Relaxed surfaces of AlGa2Ni3 (P-3m1)

Miller indices refer to the conventional cell with roughly a = 4.1 Å, c = 5.0 Å. A slab's termination, or an adsorbate's site, needn't be the most stable one. Unless it was free, the lattice is the bulk crystal's, which may come from another functional.

A (01-12) slab with OH added as an adsorbate (Al10Ga20HNi30O), relaxed in r2SCAN with the first 36 atoms held:
62
Lattice="8.1213 0 0 0 8.6158 0 0 0 22.1514" pbc="T T F"
Ga 2.03 2.886 5.591
Ga 6.091 2.886 5.591
Al 2.03 5.743 5.696
Al 6.091 5.743 5.696
Ga 2.03 8.604 5.655
Ga 6.091 8.604 5.655
Ni 0 1.446 5.857
Ni 4.061 1.446 5.857
Ni 0 4.275 5.885
Ni 4.061 4.275 5.885
Ni 0 7.2 5.858
Ni 4.061 7.2 5.858
Al 0 0.007 7.779
Al 4.061 0.007 7.779
Ni 2.03 1.441 7.811
Ni 6.091 1.441 7.811
Ga 0 2.848 7.815
Ga 4.061 2.848 7.815
Ni 2.03 4.303 7.825
Ni 6.091 4.303 7.825
Ga 0 5.759 7.761
Ga 4.061 5.759 7.761
Ni 2.03 7.177 7.84
Ni 6.091 7.177 7.84
Ga 2.03 0.017 9.803
Ga 6.091 0.017 9.803
Ni 0 1.422 9.847
Ni 4.061 1.422 9.847
Al 2.03 2.871 9.826
Al 6.091 2.871 9.826
Ni 0 4.319 9.804
Ni 4.061 4.319 9.804
Ga 2.03 5.724 9.849
Ga 6.091 5.724 9.849
Ni 0 7.179 9.826
Ni 4.061 7.179 9.826
Ni 6.081 1.459 11.818
Ga 0 2.891 11.815
Ga 4.054 2.931 11.781
Ni 2.017 4.282 11.817
Ni 6.086 4.296 11.845
Al 8.108 5.719 11.844
Ni 6.061 7.156 11.848
Ni 2.046 1.412 11.883
Al 4.045 5.746 11.898
Ni 2.012 7.203 11.897
Ga 4.05 8.584 11.93
Ga 8.093 8.602 11.879
Ni 4.111 1.605 13.677
Ni 8.106 1.507 13.754
Ni 4.043 4.278 13.793
Ni 8.089 4.27 13.781
Ni 8.105 7.109 13.751
Al 6.135 0.022 13.902
Ga 1.993 5.667 13.928
Ni 4.121 7.129 13.886
Ga 6.087 5.722 14.02
Al 1.907 0.023 14.05
Ga 2.022 2.862 14.064
Ga 6.093 2.874 14.105
O 2.965 8.064 15.379
H 3.467 0.08 15.905

A (01-12) slab with OH added as an adsorbate (Al10Ga20HNi30O), relaxed in r2SCAN with the first 36 atoms held:
62
Lattice="8.1213 0 0 0 8.6158 0 0 0 22.1514" pbc="T T F"
Ga 2.03 2.886 5.591
Ga 6.091 2.886 5.591
Al 2.03 5.743 5.696
Al 6.091 5.743 5.696
Ga 2.03 8.604 5.655
Ga 6.091 8.604 5.655
Ni 0 1.446 5.857
Ni 4.061 1.446 5.857
Ni 0 4.275 5.885
Ni 4.061 4.275 5.885
Ni 0 7.2 5.858
Ni 4.061 7.2 5.858
Al 0 0.007 7.779
Al 4.061 0.007 7.779
Ni 2.03 1.441 7.811
Ni 6.091 1.441 7.811
Ga 0 2.848 7.815
Ga 4.061 2.848 7.815
Ni 2.03 4.303 7.825
Ni 6.091 4.303 7.825
Ga 0 5.759 7.761
Ga 4.061 5.759 7.761
Ni 2.03 7.177 7.84
Ni 6.091 7.177 7.84
Ga 2.03 0.017 9.803
Ga 6.091 0.017 9.803
Ni 0 1.422 9.847
Ni 4.061 1.422 9.847
Al 2.03 2.871 9.826
Al 6.091 2.871 9.826
Ni 0 4.319 9.804
Ni 4.061 4.319 9.804
Ga 2.03 5.724 9.849
Ga 6.091 5.724 9.849
Ni 0 7.179 9.826
Ni 4.061 7.179 9.826
Ni 6.114 1.466 11.845
Ga 0.015 2.905 11.835
Ga 4.068 2.901 11.811
Ni 2.048 4.303 11.818
Ni 6.098 4.301 11.836
Al 4.07 5.725 11.842
Ni 6.113 7.152 11.835
Ni 2.034 1.407 11.889
Al 0.014 5.723 11.87
Ni 2.038 7.206 11.883
Ga 0.01 8.599 11.928
Ga 4.097 8.6 11.87
Ni 4.096 1.529 13.75
Ni 8.076 1.573 13.784
Ni 0.041 4.3 13.814
Ni 4.114 4.299 13.779
Ni 4.096 7.089 13.77
Ni 8.074 7.051 13.812
Al 6.026 8.615 13.871
Al 2.237 0.002 13.979
Ga 2.072 2.906 14.017
Ga 2.07 5.705 13.969
Ga 6.111 5.715 14.038
Ga 6.109 2.893 14.101
O 0.843 8.611 15.108
H 0.876 8.607 16.069

A (01-12) slab with OH added as an adsorbate (Al10Ga20HNi30O), relaxed in r2SCAN with the first 36 atoms held:
62
Lattice="8.1213 0 0 0 8.6158 0 0 0 22.1514" pbc="T T F"
Ga 2.03 2.886 5.591
Ga 6.091 2.886 5.591
Al 2.03 5.743 5.696
Al 6.091 5.743 5.696
Ga 2.03 8.604 5.655
Ga 6.091 8.604 5.655
Ni 0 1.446 5.857
Ni 4.061 1.446 5.857
Ni 0 4.275 5.885
Ni 4.061 4.275 5.885
Ni 0 7.2 5.858
Ni 4.061 7.2 5.858
Al 0 0.007 7.779
Al 4.061 0.007 7.779
Ni 2.03 1.441 7.811
Ni 6.091 1.441 7.811
Ga 0 2.848 7.815
Ga 4.061 2.848 7.815
Ni 2.03 4.303 7.825
Ni 6.091 4.303 7.825
Ga 0 5.759 7.761
Ga 4.061 5.759 7.761
Ni 2.03 7.177 7.84
Ni 6.091 7.177 7.84
Ga 2.03 0.017 9.803
Ga 6.091 0.017 9.803
Ni 0 1.422 9.847
Ni 4.061 1.422 9.847
Al 2.03 2.871 9.826
Al 6.091 2.871 9.826
Ni 0 4.319 9.804
Ni 4.061 4.319 9.804
Ga 2.03 5.724 9.849
Ga 6.091 5.724 9.849
Ni 0 7.179 9.826
Ni 4.061 7.179 9.826
Ni 2.03 1.455 11.808
Ga 4.065 2.905 11.811
Ga 8.117 2.905 11.811
Ni 6.091 4.303 11.823
Al 4.065 5.727 11.846
Al 8.117 5.727 11.846
Ni 2.03 7.164 11.792
Ni 6.091 1.404 11.909
Ni 2.03 4.303 11.85
Ni 6.091 7.209 11.894
Ga 0.007 8.6 11.91
Ga 4.053 8.6 11.91
Ni 0.025 1.533 13.728
Ni 4.035 1.533 13.728
Ni 0.01 4.298 13.783
Ni 4.05 4.298 13.783
Ni 0.018 7.093 13.755
Ni 4.042 7.093 13.755
Al 2.03 8.613 13.913
Ga 6.091 2.894 14.039
Ga 2.03 5.745 14.021
Ga 6.091 5.718 13.974
Ga 2.03 2.871 14.088
Al 6.091 0.003 14.189
O 6.091 0.155 15.909
H 6.091 8.024 16.509

A (11-20) slab with OH added as an adsorbate (Al10Ga20HNi30O), relaxed in r2SCAN with the first 36 atoms held:
62
Lattice="4.9764 7.0333 0 -4.9764 7.0333 0 0 0 22.1013" pbc="T T F"
Ga -3.335 5.84 5.598
Ga 1.641 5.84 5.598
Ga -1.641 8.227 5.598
Ga 3.335 8.227 5.598
Al 0 3.517 5.681
Al 0 10.55 5.681
Ni -0.84 5.887 5.826
Ni 4.136 5.887 5.826
Ni -4.136 8.18 5.826
Ni 0.84 8.18 5.826
Ni -2.488 3.517 5.869
Ni 2.488 3.517 5.869
Al 0 0 7.755
Ni -0.847 2.344 7.802
Ga 1.63 2.333 7.763
Ga -1.63 4.701 7.763
Ni 0.847 4.69 7.802
Ni -2.488 7.033 7.801
Al 0 7.033 7.755
Ni 2.488 7.033 7.801
Ni -0.847 9.377 7.802
Ga 1.63 9.366 7.763
Ga -1.63 11.734 7.763
Ni 0.847 11.723 7.802
Ni -2.488 3.517 9.801
Al 0 3.517 9.801
Ni 2.488 3.517 9.801
Ga -3.345 5.866 9.801
Ni -0.842 5.856 9.801
Ga 1.632 5.866 9.801
Ni 4.134 5.856 9.801
Ni -4.134 8.211 9.801
Ga -1.632 8.201 9.801
Ni 0.842 8.211 9.801
Ga 3.345 8.201 9.801
Al 0 10.55 9.801
Ga 1.619 2.301 11.776
Ni -0.839 2.351 11.792
Ga -1.614 4.708 11.811
Ni 0.858 4.673 11.787
Ni -2.461 7.044 11.773
Al 0.017 7.033 11.826
Ni 2.522 7.008 11.843
Ga 1.651 9.339 11.826
Ni -0.831 9.399 11.847
Ga -1.606 11.731 11.878
Ni 0.843 11.688 11.875
Al 0.008 14.05 11.868
Ni 2.385 3.402 13.647
Ni -2.467 3.529 13.69
Ni -0.804 5.882 13.754
Ni -4.103 8.2 13.766
Ni 0.87 8.151 13.77
Al -0.013 3.515 13.936
Ga -3.254 5.891 13.911
Ni 4.109 5.958 13.865
Ga 1.621 5.812 13.951
Ga -1.613 8.201 14.002
Ga 3.359 8.262 14.023
Al 0.073 10.467 14.02
O -0.458 11.555 15.344
H -1.229 11.331 15.876

A (11-20) slab with OH added as an adsorbate (Al10Ga20HNi30O), relaxed in r2SCAN with the first 36 atoms held:
62
Lattice="4.9764 7.0333 0 -4.9764 7.0333 0 0 0 22.1013" pbc="T T F"
Ga -3.335 5.84 5.598
Ga 1.641 5.84 5.598
Ga -1.641 8.227 5.598
Ga 3.335 8.227 5.598
Al 0 3.517 5.681
Al 0 10.55 5.681
Ni -0.84 5.887 5.826
Ni 4.136 5.887 5.826
Ni -4.136 8.18 5.826
Ni 0.84 8.18 5.826
Ni -2.488 3.517 5.869
Ni 2.488 3.517 5.869
Al 0 0 7.755
Ni -0.847 2.344 7.802
Ga 1.63 2.333 7.763
Ga -1.63 4.701 7.763
Ni 0.847 4.69 7.802
Ni -2.488 7.033 7.801
Al 0 7.033 7.755
Ni 2.488 7.033 7.801
Ni -0.847 9.377 7.802
Ga 1.63 9.366 7.763
Ga -1.63 11.734 7.763
Ni 0.847 11.723 7.802
Ni -2.488 3.517 9.801
Al 0 3.517 9.801
Ni 2.488 3.517 9.801
Ga -3.345 5.866 9.801
Ni -0.842 5.856 9.801
Ga 1.632 5.866 9.801
Ni 4.134 5.856 9.801
Ni -4.134 8.211 9.801
Ga -1.632 8.201 9.801
Ni 0.842 8.211 9.801
Ga 3.345 8.201 9.801
Al 0 10.55 9.801
Ni -2.488 7.033 11.777
Al 0.005 7.039 11.818
Ni 2.488 7.033 11.768
Al 4.972 7.028 11.818
Ni -0.835 9.383 11.785
Ga 1.634 9.357 11.809
Ga -1.634 11.743 11.809
Ni 0.835 11.717 11.785
Ga 1.635 2.33 11.854
Ni -0.819 2.371 11.883
Ga -1.635 4.703 11.854
Ni 0.819 4.662 11.883
Ni -0.822 5.948 13.736
Ni -4.154 8.118 13.736
Ni 2.45 10.507 13.695
Ni -2.45 10.593 13.695
Ni 4.153 5.871 13.752
Ni 0.823 8.196 13.752
Al 0 10.55 13.929
Ga -3.322 5.818 13.987
Ga 1.663 5.881 13.967
Ga -1.654 8.248 13.987
Ga 3.313 8.186 13.967
Al 0 3.517 14.179
O 0 3.517 15.864
H 0 3.517 16.811
